Relaxed crystal structures

Nb7RhGa24 (P4/mmm), relaxed in r2SCAN:
{"group": "P4/mmm", "cell": {"a": 7.599, "c": 8.644}, "sites": [["Nb", "1a", 0, 0, 0], ["Nb", "2f", 0, 0.5, 0], ["Nb", "4k", 0.2524, 0.2524, 0.5], ["Rh", "1c", 0.5, 0.5, 0], ["Ga", "1b", 0, 0, 0.5], ["Ga", "1d", 0.5, 0.5, 0.5], ["Ga", "2e", 0, 0.5, 0.5], ["Ga", "4j", 0.2574, 0.2574, 0], ["Ga", "8s", 0.2493, 0, 0.2474], ["Ga", "8t", 0.2477, 0.5, 0.25]]}

Nb7Ga24Pb (P4/mmm), relaxed in r2SCAN:
{"group": "P4/mmm", "cell": {"a": 7.689, "c": 8.849}, "sites": [["Nb", "1a", 0, 0, 0], ["Nb", "2f", 0, 0.5, 0], ["Nb", "4k", 0.2486, 0.2486, 0.5], ["Ga", "1b", 0, 0, 0.5], ["Ga", "1d", 0.5, 0.5, 0.5], ["Ga", "2e", 0, 0.5, 0.5], ["Ga", "4j", 0.2424, 0.2424, 0], ["Ga", "8s", 0.2452, 0, 0.2499], ["Ga", "8t", 0.2378, 0.5, 0.2599], ["Pb", "1c", 0.5, 0.5, 0]]}

ZrNb7Ga24 (P4/mmm), relaxed in r2SCAN:
{"group": "P4/mmm", "cell": {"a": 7.602, "c": 8.77}, "sites": [["Zr", "1a", 0, 0, 0], ["Nb", "1c", 0.5, 0.5, 0], ["Nb", "2f", 0, 0.5, 0], ["Nb", "4k", 0.2506, 0.2506, 0.5], ["Ga", "1b", 0, 0, 0.5], ["Ga", "1d", 0.5, 0.5, 0.5], ["Ga", "2e", 0, 0.5, 0.5], ["Ga", "4j", 0.2525, 0.2525, 0], ["Ga", "8s", 0.2512, 0, 0.2518], ["Ga", "8t", 0.2506, 0.5, 0.25]]}

Nb7Ga24Sb (P4/mmm), relaxed in r2SCAN:
{"group": "P4/mmm", "cell": {"a": 7.655, "c": 8.848}, "sites": [["Nb", "1a", 0, 0, 0], ["Nb", "2f", 0, 0.5, 0], ["Nb", "4k", 0.2484, 0.2484, 0.5], ["Ga", "1b", 0, 0, 0.5], ["Ga", "1d", 0.5, 0.5, 0.5], ["Ga", "2e", 0, 0.5, 0.5], ["Ga", "4j", 0.2457, 0.2457, 0], ["Ga", "8s", 0.2467, 0, 0.2493], ["Ga", "8t", 0.2416, 0.5, 0.2585], ["Sb", "1c", 0.5, 0.5, 0]]}

Nb7Ga24Bi (P4/mmm), relaxed in r2SCAN:
{"group": "P4/mmm", "cell": {"a": 7.678, "c": 8.873}, "sites": [["Nb", "1a", 0, 0, 0], ["Nb", "2f", 0, 0.5, 0], ["Nb", "4k", 0.2478, 0.2478, 0.5], ["Ga", "1b", 0, 0, 0.5], ["Ga", "1d", 0.5, 0.5, 0.5], ["Ga", "2e", 0, 0.5, 0.5], ["Ga", "4j", 0.2419, 0.2419, 0], ["Ga", "8s", 0.2462, 0, 0.2498], ["Ga", "8t", 0.2393, 0.5, 0.2611], ["Bi", "1c", 0.5, 0.5, 0]]}

Nb7InGa24 (P4/mmm), relaxed in r2SCAN:
{"group": "P4/mmm", "cell": {"a": 7.696, "c": 8.703}, "sites": [["Nb", "1a", 0, 0, 0], ["Nb", "2f", 0, 0.5, 0], ["Nb", "4k", 0.2512, 0.2512, 0.5], ["In", "1c", 0.5, 0.5, 0], ["Ga", "1b", 0, 0, 0.5], ["Ga", "1d", 0.5, 0.5, 0.5], ["Ga", "2e", 0, 0.5, 0.5], ["Ga", "4j", 0.2455, 0.2455, 0], ["Ga", "8s", 0.2461, 0, 0.2493], ["Ga", "8t", 0.2407, 0.5, 0.2533]]}

Nb7IrGa24 (P4/mmm), relaxed in r2SCAN:
{"group": "P4/mmm", "cell": {"a": 7.615, "c": 8.618}, "sites": [["Nb", "1a", 0, 0, 0], ["Nb", "2f", 0, 0.5, 0], ["Nb", "4k", 0.2526, 0.2526, 0.5], ["Ir", "1c", 0.5, 0.5, 0], ["Ga", "1b", 0, 0, 0.5], ["Ga", "1d", 0.5, 0.5, 0.5], ["Ga", "2e", 0, 0.5, 0.5], ["Ga", "4j", 0.2575, 0.2575, 0], ["Ga", "8s", 0.2497, 0, 0.247], ["Ga", "8t", 0.2472, 0.5, 0.2494]]}

TiNb7Ga24 (P4/mmm), relaxed in r2SCAN:
{"group": "P4/mmm", "cell": {"a": 7.572, "c": 8.725}, "sites": [["Ti", "1a", 0, 0, 0], ["Nb", "1c", 0.5, 0.5, 0], ["Nb", "2f", 0, 0.5, 0], ["Nb", "4k", 0.25, 0.25, 0.5], ["Ga", "1b", 0, 0, 0.5], ["Ga", "1d", 0.5, 0.5, 0.5], ["Ga", "2e", 0, 0.5, 0.5], ["Ga", "4j", 0.2476, 0.2476, 0], ["Ga", "8s", 0.2487, 0, 0.2488], ["Ga", "8t", 0.25, 0.5, 0.2493]]}
